Relaxed structures: In0.4375Ga0.5625As/In0.25Al0.75As0.8125Sb0.1875 on In0.5Al0.5As(001)

Each layer is strained to the substrate's lattice, and an alloy is one quasirandom cell.

Bulk In0.25Al0.75As0.8125Sb0.1875, strained in its (001) plane (12 Al, 13 As, 4 In and 3 Sb atoms), relaxed in r2SCAN+rVV10:
32
Lattice="8.3099 0 0 0 8.3099 0 0 0 11.668" pbc="T T T"
In 0.064 4.168 0.622
Al 4.079 4.184 0.599
Al 4.143 8.275 0.708
In 8.304 8.295 0.737
As 2.196 4.277 2.137
Sb 6.12 4.159 2.224
As 2.187 8.189 2.16
As 6.108 8.276 2.243
In 2.211 2.075 3.557
Al 2.133 6.24 3.645
Al 6.075 1.971 3.674
Al 6.192 6.305 3.753
As 0.042 6.185 5.017
Sb 8.254 2.137 5.1
As 4.204 2.042 5.247
As 4.124 6.264 5.152
Al 4.079 4.174 6.516
Al 0.106 4.282 6.582
Al 4.145 8.287 6.617
In 0.011 8.213 6.695
As 2.117 4.175 8.035
Sb 6.219 4.181 8.042
As 2.207 8.299 8.114
As 6.105 8.292 8.124
Al 2.12 2.072 9.442
Al 6.184 1.999 9.539
Al 2.138 6.243 9.456
Al 6.175 6.318 9.554
As 0.02 6.274 10.742
As 0.026 2.037 10.766
As 4.133 6.256 10.932
As 4.118 2.054 10.959

A superlattice of the two layers (17 Al, 43 As, 14 Ga, 17 In and 5 Sb atoms), relaxed in r2SCAN:
96
Lattice="8.3099 0 0 0 8.3099 0 0 0 34.9201" pbc="T T T"
Ga 4.201 4.204 0.719
In 8.277 4.291 0.763
In 0.002 8.191 0.814
Ga 4.171 8.262 0.791
As 2.199 4.261 2.142
As 2.187 8.201 2.236
As 6.119 4.19 2.254
As 6.14 8.278 2.292
In 2.122 2.106 3.64
Ga 6.18 2.095 3.617
Ga 2.155 6.2 3.638
Ga 6.17 6.217 3.661
As 0.008 6.143 4.92
As 8.195 2.175 5.021
As 4.159 6.226 5.089
As 4.267 2.078 5.154
Ga 8.268 4.195 6.43
Ga 4.187 4.178 6.47
Ga 4.193 8.281 6.474
In 8.277 8.28 6.451
As 2.183 0.006 7.85
As 2.076 4.152 7.753
As 6.222 4.257 7.869
As 6.13 8.209 7.964
In 2.14 2.107 9.385
In 6.184 2.105 9.387
In 2.129 6.205 9.377
Ga 6.18 6.206 9.376
As 8.201 6.22 10.745
As 0.007 2.084 10.862
As 4.265 6.201 10.931
As 4.163 2.096 11.05
Ga 4.201 8.27 12.332
In 8.26 8.272 12.349
Ga 4.191 4.184 12.386
In 8.273 4.188 12.38
As 2.184 8.193 13.717
As 2.181 4.258 13.789
As 6.117 0.006 13.872
As 6.124 4.141 13.897
In 2.141 2.039 15.201
Ga 6.169 6.233 15.219
Ga 2.142 6.259 15.206
Ga 6.142 2.068 15.277
As 8.308 6.252 16.468
As 8.222 2.049 16.582
As 4.157 6.256 16.667
As 4.214 2.044 16.825
Al 4.094 4.206 18.037
In 0.044 4.188 18.066
In 8.253 8.267 18.147
Al 4.182 8.244 18.156
As 2.171 8.174 19.54
As 2.195 4.278 19.552
Sb 6.114 4.179 19.68
As 6.11 8.251 19.711
In 2.207 2.058 20.954
Al 6.069 1.971 21.1
Al 2.13 6.243 21.057
Al 6.191 6.301 21.219
As 0.052 6.186 22.445
Sb 8.256 2.138 22.508
As 4.109 6.266 22.58
As 4.192 2.039 22.659
Al 4.071 4.171 23.929
Al 0.11 4.279 23.992
Al 4.139 8.29 24.037
In 0.014 8.22 24.109
As 2.113 4.174 25.443
Sb 6.22 4.181 25.444
As 2.204 8.301 25.531
As 6.106 8.293 25.532
Al 2.115 2.077 26.844
Al 6.186 2 26.942
Al 2.13 6.239 26.86
Al 6.178 6.317 26.958
As 0.028 2.042 28.17
As 0.021 6.273 28.156
As 4.113 2.063 28.344
As 4.128 6.252 28.322
In 0.063 4.165 29.704
Al 4.078 4.184 29.659
Al 4.13 8.283 29.742
In 0.01 8.304 29.811
As 2.207 4.279 31.208
As 2.211 8.205 31.236
Sb 6.108 4.153 31.29
As 6.086 8.292 31.254
Al 6.051 1.952 32.723
In 2.256 2.092 32.65
Al 2.161 6.242 32.71
Al 6.181 6.337 32.757
As 0.018 6.266 33.971
Sb 8.243 2.063 34.102
As 4.172 6.262 34.213
As 4.236 2.051 34.362
